Relaxed surfaces of PAg3S4 (I-42m)

Miller indices refer to the conventional cell with roughly a = 5.6 Å, c = 11.2 Å. A slab's termination, or an adsorbate's site, needn't be the most stable one. Unless it was free, the lattice is the bulk crystal's, which may come from another functional.

A (001) slab (9 Ag, 3 P and 12 S atoms), relaxed in r2SCAN:
24
Lattice="5.6684 0 0 0 5.6684 0 0 0 30.6189" pbc="T T F"
Ag 0 2.834 8.317
S 4.316 0.943 8.645
S 1.353 4.725 8.645
Ag 2.834 2.834 9.767
P 0 0 9.899
S 1.143 1.246 11.091
S 4.526 4.423 11.091
Ag 2.834 0 12.511
Ag 0 2.834 12.703
S 4.003 1.617 14.123
S 1.666 4.051 14.123
Ag 0 0 15.309
P 2.834 2.834 15.309
S 1.666 1.617 16.496
S 4.003 4.051 16.496
Ag 0 2.834 17.916
Ag 2.834 0 18.108
S 4.526 1.246 19.528
S 1.143 4.423 19.528
P 0 0 20.72
Ag 2.834 2.834 20.852
S 1.353 0.943 21.974
S 4.316 4.725 21.974
Ag 0 2.834 22.302

A (001) slab (9 Ag, 3 P and 12 S atoms), relaxed in r2SCAN with the first 12 atoms held:
24
Lattice="5.6684 0 0 0 5.6684 0 0 0 29.4329" pbc="T T F"
S 4.028 1.641 11.42
S 1.641 4.028 11.42
Ag 0 0 12.606
P 2.834 2.834 12.606
S 1.641 1.641 13.792
S 4.028 4.028 13.792
Ag 2.834 0 15.309
Ag 0 2.834 15.309
S 4.475 1.194 16.827
S 1.194 4.475 16.827
P 0 0 18.013
Ag 2.834 2.834 18.013
P 0 0 7.032
Ag 2.834 2.834 7.881
S 1.144 1.144 8.375
S 4.525 4.525 8.375
Ag 2.834 0 9.886
Ag 0 2.834 9.886
S 1.184 1.184 19.195
S 4.484 4.484 19.195
Ag 2.834 0 20.799
Ag 0 2.834 20.799
S 3.554 2.115 21.852
S 2.115 3.554 21.852

A (112) slab (12 Ag, 4 P and 16 S atoms), relaxed in r2SCAN with the first 12 atoms held:
32
Lattice="6.7301 0 0 0 8.0163 0 0 0 26.8281" pbc="T T F"
P 1.956 0 11.126
Ag 5.321 2.004 11.126
Ag 1.956 4.008 11.126
Ag 5.321 6.012 11.126
S 1.903 0 13.189
S 5.346 2.32 13.64
S 5.346 5.696 13.64
S 1.527 4.008 13.696
Ag 6.299 0 14.346
Ag 2.934 2.004 14.346
P 6.299 4.008 14.346
Ag 2.934 6.012 14.346
S 3.654 2.338 6.998
S 3.654 5.679 6.998
S 6.471 4.008 7.112
P 4.549 4.008 7.844
Ag 3.9 0 7.959
Ag 1.438 2.491 8.107
Ag 1.438 5.525 8.107
S 4.363 4.008 9.918
S 0.989 1.675 10.408
S 0.989 6.341 10.408
S 3.914 0 10.512
S 6.257 4.008 16.407
S 5.672 0 16.88
S 2.885 1.704 16.883
S 2.885 6.313 16.883
Ag 3.79 4.008 17.037
Ag 0.505 1.813 17.093
Ag 0.505 6.204 17.093
P 3.791 0 17.783
S 3.742 0 19.697
